Relaxed surfaces of Ca5Si2O10 (P21/c)

Miller indices refer to the conventional cell with roughly a = 8.8 Å, b = 5.0 Å, c = 11.3 Å, beta = 109.0°. A slab's termination, or an adsorbate's site, needn't be the most stable one. Unless it was free, the lattice is the bulk crystal's, which may come from another functional.

A (10-1) slab (20 Ca, 40 O and 8 Si atoms), relaxed in r2SCAN:
68
Lattice="4.8571 0 0 0 11.9139 0 0 0 30.2687" pbc="T T F"
Ca 2.229 6.99 7.649
O 3.292 5.085 7.711
O 1.423 0.349 8.034
O 0.28 8.201 8.009
Ca 0.034 10.476 8.235
O 3.726 8.548 8.378
O 1.068 3.972 8.771
Ca 4.831 2.134 8.88
Si 2.507 4.595 9.031
Si 2.071 0.093 9.507
O 3.694 0.089 9.539
O 2.208 6.115 9.772
O 3.399 3.656 10.042
O 1.505 10.52 9.991
Ca 0.026 5.465 10.224
O 1.392 1.209 10.503
Ca 2.594 8.546 10.617
O 4.161 7.123 11.577
Ca 0.04 11.545 11.6
Ca 2.427 2.633 11.982
O 1.012 4.523 12.059
O 4.057 9.6 12.279
O 1.48 8.213 12.657
Si 4.72 8.163 12.702
Ca 2.537 6.138 12.936
O 3.16 0.571 13.005
O 1.835 11.796 13.233
Si 0.405 4.203 13.539
O 3.645 4.184 13.55
O 1.011 2.742 13.953
O 4.061 7.736 14.133
Ca 2.6 9.673 14.198
O 1.101 5.301 14.544
Ca 0.086 0.85 14.706
Ca 2.515 3.664 15.536
O 3.529 11.127 15.698
Ca 0.171 6.755 16.044
O 1.632 8.692 16.109
O 3.44 1.772 16.289
O 1.216 0.33 16.692
Si 2.833 0.311 16.703
O 4.263 4.632 17.009
O 0.731 3.943 17.237
Ca 0.109 10.291 17.306
Si 2.291 8.265 17.54
O 3.908 8.215 17.585
O 1.629 6.828 17.963
O 3.44 11.905 18.183
Ca 4.855 1.881 18.26
Ca 2.468 4.883 18.642
O 1.732 9.305 18.665
Ca 0.166 7.882 19.625
O 3.821 3.306 19.738
Ca 2.455 10.964 20.017
O 0.97 0.858 20.2
O 3.933 5.908 20.251
O 4.637 10.313 20.47
O 1.266 4.426 20.703
Si 4.499 4.421 20.735
Si 0.079 11.833 21.21
Ca 2.403 2.381 21.362
O 3.497 0.543 21.471
O 1.297 7.88 21.864
Ca 2.463 5.952 22.007
O 3.852 4.165 22.208
O 2.709 8.227 22.233
O 0.863 11.343 22.53
Ca 4.658 9.439 22.593

A (20-3) slab (40 Ca, 80 O and 16 Si atoms), relaxed in r2SCAN with the first 68 atoms held:
136
Lattice="4.8571 0 0 0 28.8002 0 0 0 30.7342" pbc="T T F"
O 1.446 27.309 12.374
Ca 0.032 8.174 12.523
O 3.357 0.993 12.628
O 0.923 16.394 12.676
Si 0.313 17.914 12.725
O 3.554 17.862 12.764
O 0.663 5.144 12.861
O 4.194 5.869 12.86
Ca 4.837 14.358 12.87
Ca 2.429 19.907 12.861
Ca 0.02 25.456 12.851
Si 4.544 21.899 12.997
O 1.303 21.951 12.957
O 3.935 23.419 13.045
O 1.5 10.02 13.094
Ca 4.825 2.839 13.199
O 3.412 12.504 13.347
O 0.983 18.627 14.045
Ca 2.396 28.292 14.194
O 1.506 7.712 14.347
O 3.929 21.111 14.299
Si 2.115 9.232 14.396
O 3.731 9.18 14.435
Ca 2.449 5.675 14.541
Ca 0 11.224 14.532
Ca 2.408 16.773 14.522
O 1.765 25.262 14.532
O 3.092 25.987 14.531
O 1.126 13.269 14.628
Si 2.742 13.217 14.668
O 3.351 14.737 14.716
O 0.928 1.338 14.764
Ca 2.461 22.957 14.869
O 3.874 3.822 15.018
O 1.446 9.945 15.716
Ca 0.032 19.609 15.865
O 3.357 12.429 15.97
O 0.923 27.83 16.018
Si 0.313 0.55 16.067
O 3.554 0.498 16.106
Ca 2.429 2.542 16.203
Ca 0.02 8.091 16.193
O 0.663 16.579 16.203
O 4.194 17.305 16.202
Ca 4.837 25.793 16.212
Si 4.544 4.535 16.339
O 1.303 4.586 16.299
O 3.935 6.055 16.387
O 1.5 21.456 16.435
Ca 4.825 14.275 16.54
O 3.412 23.94 16.689
O 0.983 1.262 17.387
Ca 2.396 10.927 17.536
O 3.929 3.746 17.641
O 1.506 19.147 17.689
Si 2.115 20.668 17.738
O 3.731 20.616 17.777
O 1.765 7.897 17.874
O 3.092 8.623 17.873
Ca 2.449 17.111 17.883
Ca 0 22.66 17.874
Ca 2.408 28.209 17.864
O 1.126 24.704 17.97
Si 2.742 24.652 18.009
O 0.928 12.773 18.106
O 3.351 26.173 18.058
Ca 2.461 5.593 18.211
O 3.874 15.257 18.36
O 3.124 2.809 7.8
O 1.641 2.598 7.912
Ca 2.376 5.002 7.856
O 1.115 6.937 8.027
Ca 2.261 0.457 8.488
O 4.08 11.72 9.026
Ca 2.553 8.538 9.322
O 3.664 6.324 9.389
Si 0.433 6.422 9.407
Ca 4.821 2.934 9.545
O 1.013 4.883 9.589
Ca 0.189 13.612 9.561
O 1.451 10.313 9.717
O 1.642 27.563 9.767
O 3.496 1.125 10.041
Si 0.028 10.882 10.145
O 2.165 14.716 10.222
O 1.086 7.264 10.653
O 3.563 14.93 10.739
O 3.983 9.703 10.875
Ca 2.39 16.871 11
O 1.548 25.051 11.034
Si 2.121 26.583 11.034
O 1.148 1.802 11.21
O 0.362 12.145 11.243
O 3.717 26.584 11.236
Ca 4.836 28.493 11.223
Ca 2.478 5.415 11.281
Ca 2.449 23.075 11.344
Si 2.754 1.797 11.357
O 3.339 3.326 11.407
O 0.985 18.605 11.419
Ca 2.509 11.388 11.562
O 3.861 21.285 11.652
O 1.432 21.281 19.082
Ca 0.08 2.379 19.172
O 0.91 10.44 19.327
O 3.414 23.961 19.315
Si 0.326 11.969 19.377
Ca 0.021 19.492 19.39
O 2.79 1.622 19.491
Ca 0.049 8.352 19.453
O 3.577 11.964 19.525
Ca 2.407 14.074 19.512
O 1.288 15.982 19.499
Si 4.549 15.983 19.7
O 3.977 17.516 19.701
Ca 4.818 25.696 19.735
O 1.555 4.064 19.86
O 1.135 27.636 19.995
O 3.515 6.502 20.081
O 4.594 27.85 20.512
Si 2.456 2.885 20.589
O 1.067 12.642 20.693
O 3.88 3.454 21.017
O 4.071 15.004 20.967
O 3.441 8.884 21.145
Ca 2.617 0.154 21.173
Ca 2.392 10.833 21.19
Si 2.862 7.344 21.327
O 1.236 7.442 21.345
Ca 0.125 5.228 21.412
O 1.651 2.046 21.709
Ca 4.69 13.31 22.246
O 3.543 6.829 22.708
O 4.07 11.169 22.822
Ca 4.804 8.764 22.879
O 0.695 10.957 22.934

A (001) slab (40 Ca, 80 O and 16 Si atoms), relaxed in r2SCAN with the first 48 atoms held:
136
Lattice="9.7141 0 0 0 17.6832 0 0 0 25.9057" pbc="T T F"
O 3.351 8.713 11.145
O 8.208 8.713 11.145
O 3.935 17.555 11.145
O 8.792 17.555 11.145
O 1.446 3.819 11.221
O 6.303 3.819 11.221
O 0.983 12.66 11.221
O 5.84 12.66 11.221
Ca 0.02 1.908 11.339
Ca 4.877 1.908 11.339
Ca 2.408 10.75 11.339
Ca 7.265 10.75 11.339
O 3.357 6.21 11.939
O 8.214 6.21 11.939
O 3.929 15.051 11.939
O 8.786 15.051 11.939
Ca 4.825 7.915 12.849
Ca 9.682 7.915 12.849
Ca 2.461 16.757 12.849
Ca 7.318 16.757 12.849
O 1.765 1.4 12.953
O 6.622 1.4 12.953
O 0.663 10.241 12.953
O 5.52 10.241 12.953
O 3.092 2.113 13.089
O 7.949 2.113 13.089
O 4.194 10.954 13.089
O 9.051 10.954 13.089
Ca 2.396 4.439 13.193
Ca 7.254 4.439 13.193
Ca 0.032 13.281 13.193
Ca 4.889 13.281 13.193
O 0.928 6.144 14.103
O 5.785 6.144 14.103
O 1.5 14.986 14.103
O 6.357 14.986 14.103
Ca 4.837 1.604 14.703
Ca 9.694 1.604 14.703
Ca 2.449 10.446 14.703
Ca 7.306 10.446 14.703
O 3.874 8.536 14.821
O 8.731 8.536 14.821
O 3.412 17.377 14.821
O 8.269 17.377 14.821
O 0.923 3.641 14.897
O 5.78 3.641 14.897
O 1.506 12.483 14.897
O 6.363 12.483 14.897
O 3.676 1.515 6.625
O 8.467 10.356 6.625
O 7.801 1.313 7.467
Ca 5.773 2.245 7.491
O 4.342 10.155 7.467
Ca 6.37 11.086 7.491
O 3.965 0.746 7.651
O 8.177 9.588 7.651
Ca 9.553 2.616 7.948
Ca 2.59 11.458 7.948
O 6.365 4.09 8.587
O 1.348 4.185 8.62
O 5.778 12.932 8.587
O 1.08 13.027 8.62
Ca 4.723 8.632 9.196
Ca 7.419 17.473 9.196
O 3.331 6.842 9.347
Ca 9.632 8.646 9.338
O 8.812 15.684 9.347
Ca 2.511 17.487 9.338
O 8.25 6.85 9.359
O 3.892 15.692 9.359
O 1.393 1.764 9.495
O 1.035 10.606 9.495
O 6.386 1.725 9.694
O 5.756 10.567 9.694
Si 2.062 3.285 9.769
Si 6.965 3.266 9.849
Si 0.367 12.127 9.769
Si 5.177 12.108 9.849
O 3.668 3.216 9.855
O 8.583 3.273 9.901
O 3.559 12.114 9.901
O 8.475 12.058 9.855
Ca 4.821 5.25 10.021
Ca 7.322 14.092 10.021
Ca 0.021 5.331 10.169
Ca 2.408 14.173 10.169
Si 2.735 7.221 10.81
Si 7.576 7.214 10.796
O 1.111 7.317 10.826
O 5.959 7.27 10.758
Si 4.567 16.055 10.796
O 6.183 16.112 10.758
Si 9.408 16.062 10.81
O 1.318 16.158 10.826
Si 0.305 5.141 15.225
Si 5.163 5.139 15.25
O 8.395 5.092 15.217
O 3.747 13.933 15.217
Si 2.123 13.982 15.225
Si 6.98 13.981 15.25
O 3.548 5.043 15.323
O 8.595 13.885 15.323
Ca 2.428 7.011 15.847
Ca 0.001 15.853 15.847
Ca 7.244 7.116 15.969
Ca 4.898 15.958 15.969
O 1.141 0.274 16.129
O 1.288 9.115 16.129
Si 2.755 0.252 16.182
Si 9.387 9.094 16.182
Si 7.664 0.205 16.284
O 6.054 0.299 16.254
Si 4.479 9.047 16.284
O 6.089 9.141 16.254
O 3.383 1.776 16.402
O 8.76 10.618 16.402
O 8.317 1.738 16.596
Ca 7.294 3.732 16.552
O 3.825 10.579 16.596
Ca 4.848 12.574 16.552
O 0.897 5.507 16.696
O 5.859 5.458 16.705
O 1.531 14.349 16.696
O 6.284 14.3 16.705
Ca 2.228 3.678 16.857
Ca 0.201 12.52 16.857
O 3.761 8.142 17.431
O 8.382 16.984 17.431
O 8.844 8.253 17.469
O 3.299 17.094 17.469
Ca 0.199 0.871 18.088
Ca 2.23 9.713 18.088
Ca 3.728 1.233 18.556
Ca 8.415 10.075 18.556
O 1.858 2.192 18.667
O 0.57 11.034 18.667
